Relaxed structures from a DFT study of Au on Hf's site in HfZrO4 (Pc); polar orthorhombic phase, Hf and Zr in alternate (001) planes

They can include metastable forms, forms that only their symmetry keeps from distorting, and reference structures, such as a clean host or a free molecule. Many lattices were held, and may come from another functional. Learned potentials proposed many of the starting structures, and made any amorphous part.

A supercell with the defect (1 Au, 23 Hf, 96 O and 24 Zr atoms, charge -3), relaxed in r2SCAN:
144
Lattice="-5.2731 -10.1022 5.0861 -5.25 5.0511 -10.1482 5.2808 -5.0511 -10.1641" pbc="T T T"
Zr -0.147 -1.16 -17.78
O -1.191 0.333 -16.594
O -1.425 -4.868 -16.506
O -0.521 -2.316 -16.199
Hf 0.182 -3.874 -15.253
Hf -2.451 -6.21 -15.236
Au -2.562 -2.139 -14.814
O -3.851 -5.256 -13.962
O -1.197 -4.861 -13.949
O -3.985 -0.152 -13.911
O -1.117 0.255 -13.875
O 0.66 -2.858 -13.451
O -4.56 -7.935 -13.409
O -1.936 -7.21 -13.429
O -4.692 -2.986 -13.232
O -1.985 -2.056 -12.835
Zr -2.766 1.092 -12.768
Zr -2.769 -8.914 -12.681
Zr -5.424 -6.252 -12.664
Zr -0.145 -6.228 -12.696
Zr 2.471 -3.858 -12.716
Zr -0.127 -1.133 -12.661
Zr -2.816 -3.906 -12.6
O 3.866 -4.844 -11.46
O -3.942 -10.341 -11.408
O -1.367 -9.922 -11.424
O -4.014 -5.264 -11.385
O 1.232 -5.233 -11.422
O -1.384 -4.864 -11.372
O -3.994 -0.219 -11.386
O -1.364 0.244 -11.36
O -3.334 -7.921 -10.853
O -0.731 -7.27 -10.918
O 1.942 -2.861 -10.894
O -3.322 2.19 -10.914
O -5.936 -7.194 -10.795
O -5.953 -2.178 -10.799
O -3.321 -2.934 -10.707
O -0.615 -2.136 -10.698
Hf -2.432 -11.286 -10.16
Hf -5.1 -8.987 -10.161
Hf 0.194 -8.946 -10.217
Hf 2.826 -6.215 -10.203
Hf -2.41 -1.192 -10.17
Hf -5.033 1.189 -10.167
Hf -2.418 -6.247 -10.109
Hf -5.081 -3.883 -10.123
Hf 0.212 -3.888 -10.094
O 4.056 -4.872 -8.968
O -3.805 -10.287 -8.891
O -1.177 -9.922 -8.899
O -3.817 -5.258 -8.868
O 1.484 -5.259 -8.9
O -6.458 -4.854 -8.856
O -3.81 -0.214 -8.884
O -6.424 0.172 -8.913
O -1.199 0.192 -8.867
O -1.15 -4.897 -8.847
O 0.703 -7.923 -8.531
O 3.383 -7.262 -8.478
O -4.48 2.195 -8.427
O -1.937 -12.254 -8.313
O -4.531 -7.919 -8.313
O -7.199 -7.212 -8.3
O -1.898 -7.24 -8.312
O -4.597 -2.917 -8.276
O 0.74 -2.865 -8.343
O -7.216 -2.157 -8.324
O -1.945 -2.167 -8.299
Zr 2.484 -8.9 -7.702
Zr -0.139 -11.276 -7.607
Zr -2.778 -8.918 -7.614
Zr -5.421 -6.26 -7.601
Zr -8.047 -3.858 -7.597
Zr -2.763 -3.888 -7.603
Zr -5.411 -1.186 -7.622
Zr -0.139 -1.203 -7.622
Zr -2.778 1.177 -7.617
Zr -0.049 -6.322 -7.507
Zr 2.515 -3.934 -7.535
O 1.096 -5.05 -6.433
O -4.009 -10.286 -6.316
O 1.239 -10.284 -6.322
O -1.383 -9.897 -6.317
O 1.58 -7.751 -6.262
O -9.311 -5.233 -6.322
O -4.067 -5.233 -6.322
O -6.695 -4.859 -6.311
O -1.466 -4.899 -6.313
O -4.043 -0.195 -6.339
O -1.385 0.19 -6.335
O -0.71 -12.28 -5.774
O -3.369 -7.91 -5.781
O -3.358 -2.86 -5.765
O -8.623 -2.845 -5.783
O 1.939 -2.835 -5.752
O -5.998 -2.182 -5.781
O -0.727 -2.192 -5.799
O -5.964 -7.212 -5.733
O -0.78 -7.245 -5.677
O -3.262 2.129 -5.735
Hf 0.172 -13.981 -5.08
Hf -2.452 -11.291 -5.053
Hf -5.091 -8.931 -5.059
Hf -7.736 -6.244 -5.07
Hf -2.503 -6.214 -5.062
Hf -5.111 -3.871 -5.083
Hf 0.174 -3.891 -5.063
Hf -2.447 -1.168 -5.089
Hf 0.184 -8.927 -5.047
O -3.836 -10.28 -3.807
O -1.229 -9.916 -3.809
O -9.091 -5.211 -3.813
O -3.889 -5.237 -3.81
O -6.483 -4.848 -3.802
O -1.286 -4.825 -3.821
O -3.836 -0.196 -3.808
O -1.205 0.202 -3.831
O -4.588 -2.88 -3.272
O 0.719 -2.828 -3.287
O -1.945 -2.149 -3.279
O -1.938 -12.273 -3.237
O -4.58 -7.944 -3.236
O -7.193 -7.212 -3.246
O -1.995 -7.176 -3.21
Zr -0.161 -6.199 -2.557
Zr -2.791 -3.861 -2.563
Zr -0.147 -1.178 -2.557
Zr -2.781 -8.917 -2.524
Zr -5.423 -6.23 -2.546
O -4.038 -10.292 -1.251
O -4.007 -5.263 -1.273
O -1.388 -4.853 -1.275
O -1.406 -9.902 -1.241
O -3.36 -2.854 -0.778
O -0.714 -2.197 -0.768
O -3.341 -7.92 -0.685
O -5.958 -7.231 -0.696
Hf -2.446 -11.284 0.031
Hf -5.089 -8.932 -0.003
Hf -2.431 -6.226 -0.016
O -3.834 -5.252 1.249
O -3.836 -10.262 1.268
O -4.597 -7.932 1.831
